Relaxed crystal structures

InSi6Te8 (R-3), relaxed in r2SCAN+rVV10:
{"group": "R-3", "cell": {"a": 9.395, "c": 17.577}, "sites": [["In", "3a", 0, 0, 0], ["Si", "18f", 0.0209, 0.2542, 0.3418], ["Te", "6c", 0, 0, 0.2686], ["Te", "18f", 0.0688, 0.7791, 0.0966]]}

HfSi6Te8 (R-3), relaxed in r2SCAN+rVV10:
{"group": "R-3", "cell": {"a": 9.442, "c": 17.646}, "sites": [["Hf", "3a", 0, 0, 0], ["Si", "18f", 0.0208, 0.2543, 0.3469], ["Te", "6c", 0, 0, 0.2736], ["Te", "18f", 0.0572, 0.7808, 0.094]]}

InSn6Te8 (R-3), relaxed in r2SCAN+rVV10:
{"group": "R-3", "cell": {"a": 10.341, "c": 16.562}, "sites": [["In", "3a", 0, 0, 0], ["Sn", "18f", 0.0044, 0.2476, 0.3732], ["Te", "6c", 0, 0, 0.2836], ["Te", "18f", 0.0288, 0.7725, 0.1006]]}

HfSn6Te8 (R-3), relaxed in r2SCAN+rVV10:
{"group": "R-3", "cell": {"a": 10.192, "c": 17.626}, "sites": [["Hf", "3a", 0, 0, 0], ["Sn", "18f", 0.002, 0.2523, 0.3734], ["Te", "6c", 0, 0, 0.2911], ["Te", "18f", 0.021, 0.7769, 0.0959]]}

ScSn6Te8 (R-3), relaxed in r2SCAN+rVV10:
{"group": "R-3", "cell": {"a": 10.232, "c": 17.023}, "sites": [["Sc", "3a", 0, 0, 0], ["Sn", "18f", 0.0019, 0.2512, 0.3739], ["Te", "6c", 0, 0, 0.2885], ["Te", "18f", 0.0248, 0.7738, 0.099]]}

GaSn6Te8 (R-3), relaxed in r2SCAN+rVV10:
{"group": "R-3", "cell": {"a": 10.263, "c": 16.289}, "sites": [["Ga", "3a", 0, 0, 0], ["Sn", "18f", 0.0044, 0.2517, 0.3755], ["Te", "6c", 0, 0, 0.2865], ["Te", "18f", 0.0252, 0.7806, 0.0999]]}

GaGe6Te8 (R-3), relaxed in r2SCAN+rVV10:
{"group": "R-3", "cell": {"a": 9.662, "c": 16.451}, "sites": [["Ga", "3a", 0, 0, 0], ["Ge", "18f", 0.0099, 0.2486, 0.3581], ["Te", "6c", 0, 0, 0.2745], ["Te", "18f", 0.0429, 0.7804, 0.0984]]}

Pb6InTe8 (R-3), relaxed in r2SCAN+rVV10:
{"group": "R-3", "cell": {"a": 10.453, "c": 17.013}, "sites": [["In", "3a", 0, 0, 0], ["Pb", "18f", 0.0024, 0.2579, 0.3876], ["Te", "6c", 0, 0, 0.3006], ["Te", "18f", 0.0141, 0.7673, 0.0979]]}
